Relaxed structures from a DFT study of an adlayer of CHC on N-terminated ε-TaN(10-11)

They can include metastable forms and reference structures, such as a clean host or a free molecule. Learned potentials proposed many of the starting structures, and made any amorphous part.

A slab (24 C, 12 H, 48 N and 48 Ta atoms), relaxed in rev-vdW-DF2 with the first 56 atoms held:
132
Lattice="10.7408 0 0 0 10.4199 0 0 0 27.5" pbc="T T F"
N 3.712 1.023 6
N 9.083 3.628 6
N 3.712 6.233 6
N 9.083 8.838 6
Ta 5.541 0 6.553
Ta 0.17 2.605 6.553
Ta 5.541 5.21 6.553
Ta 0.17 7.815 6.553
Ta 2.224 0 6.961
N 7.594 0.559 6.961
Ta 7.594 2.605 6.961
N 2.224 3.164 6.961
Ta 2.224 5.21 6.961
N 7.594 5.769 6.961
Ta 7.594 7.815 6.961
N 2.224 8.374 6.961
Ta 9.648 0 7.369
Ta 4.277 2.605 7.369
Ta 9.648 5.21 7.369
Ta 4.277 7.815 7.369
N 0.735 1.023 7.922
N 6.106 3.628 7.922
N 0.735 6.233 7.922
N 6.106 8.838 7.922
N 5.292 1.023 8.447
N 10.662 3.628 8.447
N 5.292 6.233 8.447
N 10.662 8.838 8.447
Ta 7.12 0 9
Ta 1.75 2.605 9
Ta 7.12 5.21 9
Ta 1.75 7.815 9
Ta 3.803 0 9.408
N 9.174 0.559 9.408
Ta 9.174 2.605 9.408
N 3.803 3.164 9.408
Ta 3.803 5.21 9.408
N 9.174 5.769 9.408
Ta 9.174 7.815 9.408
N 3.803 8.374 9.408
Ta 0.486 0 9.816
Ta 5.857 2.605 9.816
Ta 0.486 5.21 9.816
Ta 5.857 7.815 9.816
N 2.315 1.023 10.369
N 7.685 3.628 10.369
N 2.315 6.233 10.369
N 7.685 8.838 10.369
N 6.872 1.023 10.894
N 1.501 3.628 10.894
N 6.872 6.233 10.894
N 1.501 8.838 10.894
Ta 8.7 0 11.447
Ta 3.33 2.605 11.447
Ta 8.7 5.21 11.447
Ta 3.33 7.815 11.447
N 0.007 0.573 11.849
N 5.378 3.178 11.85
N 0.007 5.783 11.85
N 5.378 8.388 11.849
Ta 5.374 0.009 11.854
Ta 0.004 2.614 11.854
Ta 5.374 5.219 11.853
Ta 0.004 7.823 11.853
Ta 2.061 0.006 12.258
Ta 7.432 2.611 12.259
Ta 2.061 5.216 12.259
Ta 7.432 7.821 12.258
N 3.897 1.022 12.827
N 9.267 3.627 12.828
N 3.897 6.232 12.827
N 9.267 8.837 12.827
N 8.428 1.032 13.296
N 3.057 3.637 13.296
N 8.428 6.242 13.294
N 3.058 8.847 13.294
Ta 4.908 2.598 13.942
Ta 10.278 5.203 13.942
Ta 4.907 7.808 13.941
Ta 10.278 10.413 13.941
N 1.554 0.569 14.205
N 6.925 3.175 14.207
N 1.554 5.779 14.207
N 6.924 8.383 14.206
Ta 1.599 2.57 14.327
Ta 6.969 5.176 14.324
Ta 1.598 7.781 14.323
Ta 6.968 10.384 14.326
Ta 3.519 0.017 14.725
Ta 8.89 2.624 14.727
Ta 3.52 5.229 14.726
Ta 8.89 7.833 14.724
N 5.399 0.957 15.346
N 0.028 3.562 15.346
N 5.399 6.168 15.344
N 0.029 8.773 15.344
C 8.564 0.369 15.659
C 3.195 2.978 15.659
C 8.562 5.581 15.658
C 3.191 8.183 15.658
C 9.758 0.907 15.903
C 4.389 3.513 15.904
C 9.756 6.12 15.903
C 4.384 8.724 15.903
C 2.776 0.684 16.64
C 8.153 3.276 16.647
C 2.791 5.886 16.648
C 8.155 8.503 16.641
C 5.613 1.105 16.662
C 0.248 3.717 16.66
C 5.629 6.318 16.657
C 0.253 8.918 16.658
H 10.394 1.132 16.761
H 5.025 3.741 16.761
H 10.394 6.343 16.761
H 5.022 8.942 16.761
C 2.27 1.121 17.671
C 7.657 3.697 17.69
C 2.305 6.314 17.694
C 7.66 8.946 17.676
C 5.774 1.176 17.864
C 0.416 3.794 17.862
C 5.809 6.389 17.857
C 0.427 8.984 17.859
H 1.837 1.516 18.567
H 7.233 4.08 18.596
H 1.891 6.701 18.602
H 7.237 9.346 18.575
H 5.947 1.304 18.91
H 0.599 3.927 18.905
H 6.008 6.518 18.898
H 0.617 9.108 18.903

A slab (24 C, 12 H, 48 N and 48 Ta atoms), relaxed in rev-vdW-DF2 with the first 56 atoms held:
132
Lattice="10.7408 0 0 0 10.4199 0 0 0 27.5" pbc="T T F"
N 3.712 1.023 6
N 9.083 3.628 6
N 3.712 6.233 6
N 9.083 8.838 6
Ta 5.541 0 6.553
Ta 0.17 2.605 6.553
Ta 5.541 5.21 6.553
Ta 0.17 7.815 6.553
Ta 2.224 0 6.961
N 7.594 0.559 6.961
Ta 7.594 2.605 6.961
N 2.224 3.164 6.961
Ta 2.224 5.21 6.961
N 7.594 5.769 6.961
Ta 7.594 7.815 6.961
N 2.224 8.374 6.961
Ta 9.648 0 7.369
Ta 4.277 2.605 7.369
Ta 9.648 5.21 7.369
Ta 4.277 7.815 7.369
N 0.735 1.023 7.922
N 6.106 3.628 7.922
N 0.735 6.233 7.922
N 6.106 8.838 7.922
N 5.292 1.023 8.447
N 10.662 3.628 8.447
N 5.292 6.233 8.447
N 10.662 8.838 8.447
Ta 7.12 0 9
Ta 1.75 2.605 9
Ta 7.12 5.21 9
Ta 1.75 7.815 9
Ta 3.803 0 9.408
N 9.174 0.559 9.408
Ta 9.174 2.605 9.408
N 3.803 3.164 9.408
Ta 3.803 5.21 9.408
N 9.174 5.769 9.408
Ta 9.174 7.815 9.408
N 3.803 8.374 9.408
Ta 0.486 0 9.816
Ta 5.857 2.605 9.816
Ta 0.486 5.21 9.816
Ta 5.857 7.815 9.816
N 2.315 1.023 10.369
N 7.685 3.628 10.369
N 2.315 6.233 10.369
N 7.685 8.838 10.369
N 6.872 1.023 10.894
N 1.501 3.628 10.894
N 6.872 6.233 10.894
N 1.501 8.838 10.894
Ta 8.7 0 11.447
Ta 3.33 2.605 11.447
Ta 8.7 5.21 11.447
Ta 3.33 7.815 11.447
N 0.007 0.573 11.85
N 5.378 3.178 11.85
N 0.007 5.783 11.85
N 5.378 8.388 11.85
Ta 5.374 0.009 11.854
Ta 0.004 2.614 11.853
Ta 5.374 5.219 11.854
Ta 0.004 7.824 11.853
Ta 2.061 0.006 12.259
Ta 7.432 2.611 12.259
Ta 2.061 5.216 12.259
Ta 7.432 7.82 12.259
N 3.897 1.022 12.827
N 9.267 3.627 12.827
N 3.897 6.232 12.827
N 9.267 8.837 12.827
N 8.428 1.032 13.295
N 3.058 3.638 13.295
N 8.428 6.242 13.295
N 3.057 8.847 13.295
Ta 4.907 2.598 13.941
Ta 10.278 5.203 13.941
Ta 4.907 7.808 13.942
Ta 10.278 10.413 13.942
N 1.554 0.569 14.206
N 6.924 3.174 14.206
N 1.554 5.779 14.206
N 6.924 8.384 14.206
Ta 1.598 2.57 14.324
Ta 6.968 5.175 14.325
Ta 1.598 7.78 14.325
Ta 6.968 10.385 14.325
Ta 3.519 0.018 14.726
Ta 8.89 2.624 14.725
Ta 3.519 5.228 14.726
Ta 8.89 7.833 14.725
N 5.399 0.958 15.345
N 0.029 3.562 15.344
N 5.398 6.167 15.345
N 0.028 8.772 15.345
C 8.563 0.371 15.659
C 3.192 2.974 15.658
C 8.563 5.58 15.659
C 3.192 8.185 15.658
C 9.757 0.909 15.904
C 4.386 3.513 15.903
C 9.757 6.118 15.904
C 4.386 8.723 15.903
C 2.786 0.674 16.647
C 8.155 3.289 16.643
C 2.78 5.886 16.645
C 8.151 8.497 16.642
C 5.623 1.111 16.659
C 0.252 3.707 16.659
C 5.618 6.318 16.66
C 0.248 8.921 16.66
H 10.394 1.133 16.761
H 5.022 3.737 16.761
H 10.395 6.341 16.761
H 5.023 8.947 16.761
C 2.295 1.101 17.69
C 7.66 3.725 17.68
C 2.28 6.314 17.683
C 7.65 8.932 17.677
C 5.794 1.186 17.86
C 0.424 3.771 17.86
C 5.786 6.39 17.862
C 0.417 8.99 17.861
H 1.878 1.487 18.598
H 7.239 4.12 18.582
H 1.852 6.7 18.586
H 7.222 9.326 18.576
H 5.982 1.321 18.903
H 0.613 3.893 18.904
H 5.971 6.521 18.905
H 0.603 9.116 18.905

A slab (24 C, 12 H, 48 N and 48 Ta atoms), relaxed in rev-vdW-DF2 with the first 56 atoms held:
132
Lattice="10.7408 0 0 0 10.4199 0 0 0 27.5" pbc="T T F"
N 3.712 1.023 6
N 9.083 3.628 6
N 3.712 6.233 6
N 9.083 8.838 6
Ta 5.541 0 6.553
Ta 0.17 2.605 6.553
Ta 5.541 5.21 6.553
Ta 0.17 7.815 6.553
Ta 2.224 0 6.961
N 7.594 0.559 6.961
Ta 7.594 2.605 6.961
N 2.224 3.164 6.961
Ta 2.224 5.21 6.961
N 7.594 5.769 6.961
Ta 7.594 7.815 6.961
N 2.224 8.374 6.961
Ta 9.648 0 7.369
Ta 4.277 2.605 7.369
Ta 9.648 5.21 7.369
Ta 4.277 7.815 7.369
N 0.735 1.023 7.922
N 6.106 3.628 7.922
N 0.735 6.233 7.922
N 6.106 8.838 7.922
N 5.292 1.023 8.447
N 10.662 3.628 8.447
N 5.292 6.233 8.447
N 10.662 8.838 8.447
Ta 7.12 0 9
Ta 1.75 2.605 9
Ta 7.12 5.21 9
Ta 1.75 7.815 9
Ta 3.803 0 9.408
N 9.174 0.559 9.408
Ta 9.174 2.605 9.408
N 3.803 3.164 9.408
Ta 3.803 5.21 9.408
N 9.174 5.769 9.408
Ta 9.174 7.815 9.408
N 3.803 8.374 9.408
Ta 0.486 0 9.816
Ta 5.857 2.605 9.816
Ta 0.486 5.21 9.816
Ta 5.857 7.815 9.816
N 2.315 1.023 10.369
N 7.685 3.628 10.369
N 2.315 6.233 10.369
N 7.685 8.838 10.369
N 6.872 1.023 10.894
N 1.501 3.628 10.894
N 6.872 6.233 10.894
N 1.501 8.838 10.894
Ta 8.7 0 11.447
Ta 3.33 2.605 11.447
Ta 8.7 5.21 11.447
Ta 3.33 7.815 11.447
N 5.378 3.178 11.843
N 0.008 5.786 11.842
Ta 5.367 0.011 11.851
N 0.009 0.567 11.851
Ta 0.003 2.608 11.85
Ta 5.376 5.218 11.85
Ta 0.001 7.825 11.856
N 5.384 8.392 11.855
Ta 2.055 0.004 12.275
Ta 7.437 2.603 12.259
Ta 2.063 5.221 12.254
Ta 7.444 7.823 12.27
N 3.89 1.021 12.834
N 9.259 3.619 12.812
N 3.897 6.234 12.821
N 9.275 8.837 12.85
N 8.445 1.006 13.308
N 3.055 3.647 13.274
N 8.429 6.235 13.301
N 3.06 8.844 13.304
Ta 4.884 2.637 13.917
Ta 10.289 5.178 13.925
Ta 4.92 7.798 13.939
Ta 10.284 0.004 13.951
N 6.906 3.159 14.205
N 1.546 5.777 14.194
N 6.946 8.389 14.241
N 1.548 0.557 14.266
Ta 1.598 2.583 14.3
Ta 6.966 5.159 14.322
Ta 1.587 7.776 14.324
Ta 6.964 10.396 14.312
Ta 8.904 2.594 14.723
Ta 3.514 5.226 14.727
Ta 3.505 0.006 14.759
Ta 8.889 7.773 14.77
N 5.356 1.057 15.285
N 0.031 3.554 15.317
N 5.402 6.159 15.341
N 0.004 8.777 15.339
C 8.587 5.514 15.637
C 3.196 8.153 15.639
C 3.15 2.973 15.659
C 8.386 0.475 15.887
C 9.687 0.942 15.895
C 4.338 3.542 15.899
C 9.796 6.03 15.876
C 4.395 8.702 15.887
C 6.178 0.825 16.233
C 8.133 3.281 16.641
C 0.282 3.614 16.635
C 2.722 5.921 16.624
C 0.318 9.006 16.626
H 5.019 3.671 16.744
H 10.432 6.243 16.735
C 5.565 6.265 16.668
C 7.278 0.303 16.821
C 3.079 0.591 16.796
H 10.3 1.076 16.793
C 8.332 8.062 16.818
H 5.038 8.789 16.763
C 2.147 6.338 17.629
C 7.577 3.609 17.688
C 0.491 3.59 17.832
C 0.573 9.185 17.799
H 7.307 10.29 17.824
C 5.645 6.3 17.88
C 3.025 0.976 17.961
C 8.147 8.062 18.029
H 1.656 6.718 18.503
H 7.129 3.928 18.607
H 0.873 9.401 18.801
H 0.727 3.609 18.873
H 5.737 6.387 18.94
H 2.93 1.339 18.964
H 7.989 8.067 19.089

A slab (48 N and 48 Ta atoms), relaxed in rev-vdW-DF2 with the first 56 atoms held:
96
Lattice="10.7408 0 0 0 10.4199 0 0 0 27.5" pbc="T T F"
N 3.712 1.023 6
N 9.083 3.628 6
N 3.712 6.233 6
N 9.083 8.838 6
Ta 5.541 0 6.553
Ta 0.17 2.605 6.553
Ta 5.541 5.21 6.553
Ta 0.17 7.815 6.553
Ta 2.224 0 6.961
N 7.594 0.559 6.961
Ta 7.594 2.605 6.961
N 2.224 3.164 6.961
Ta 2.224 5.21 6.961
N 7.594 5.769 6.961
Ta 7.594 7.815 6.961
N 2.224 8.374 6.961
Ta 9.648 0 7.369
Ta 4.277 2.605 7.369
Ta 9.648 5.21 7.369
Ta 4.277 7.815 7.369
N 0.735 1.023 7.922
N 6.106 3.628 7.922
N 0.735 6.233 7.922
N 6.106 8.838 7.922
N 5.292 1.023 8.447
N 10.662 3.628 8.447
N 5.292 6.233 8.447
N 10.662 8.838 8.447
Ta 7.12 0 9
Ta 1.75 2.605 9
Ta 7.12 5.21 9
Ta 1.75 7.815 9
Ta 3.803 0 9.408
N 9.174 0.559 9.408
Ta 9.174 2.605 9.408
N 3.803 3.164 9.408
Ta 3.803 5.21 9.408
N 9.174 5.769 9.408
Ta 9.174 7.815 9.408
N 3.803 8.374 9.408
Ta 0.486 0 9.816
Ta 5.857 2.605 9.816
Ta 0.486 5.21 9.816
Ta 5.857 7.815 9.816
N 2.315 1.023 10.369
N 7.685 3.628 10.369
N 2.315 6.233 10.369
N 7.685 8.838 10.369
N 6.872 1.023 10.894
N 1.501 3.628 10.894
N 6.872 6.233 10.894
N 1.501 8.838 10.894
Ta 8.7 0 11.447
Ta 3.33 2.605 11.447
Ta 8.7 5.21 11.447
Ta 3.33 7.815 11.447
N 0.009 0.552 11.856
Ta 0.019 2.591 11.851
N 5.38 3.157 11.856
Ta 5.39 5.196 11.851
N 0.009 5.762 11.857
Ta 0.019 7.801 11.851
N 5.38 8.367 11.857
Ta 5.39 10.406 11.851
Ta 7.436 2.602 12.267
Ta 2.066 5.207 12.268
Ta 7.436 7.812 12.267
Ta 2.066 10.417 12.267
N 3.904 1.021 12.794
N 9.274 3.626 12.795
N 3.904 6.231 12.795
N 9.274 8.836 12.794
N 8.412 1 13.339
N 3.041 3.605 13.339
N 8.411 6.21 13.339
N 3.041 8.815 13.339
Ta 10.352 0.024 13.934
Ta 4.98 2.629 13.934
Ta 10.351 5.234 13.934
Ta 4.981 7.839 13.934
N 1.635 0.593 14.323
Ta 1.49 2.603 14.269
N 7.005 3.198 14.322
Ta 6.861 5.207 14.269
N 1.635 5.803 14.323
Ta 1.491 7.812 14.269
N 7.006 8.409 14.322
Ta 6.861 10.418 14.269
Ta 3.732 0.034 14.595
Ta 9.103 2.638 14.595
Ta 3.733 5.244 14.595
Ta 9.103 7.848 14.595
N 5.373 0.987 15.156
N 0.003 3.592 15.156
N 5.374 6.197 15.156
N 0.003 8.802 15.156
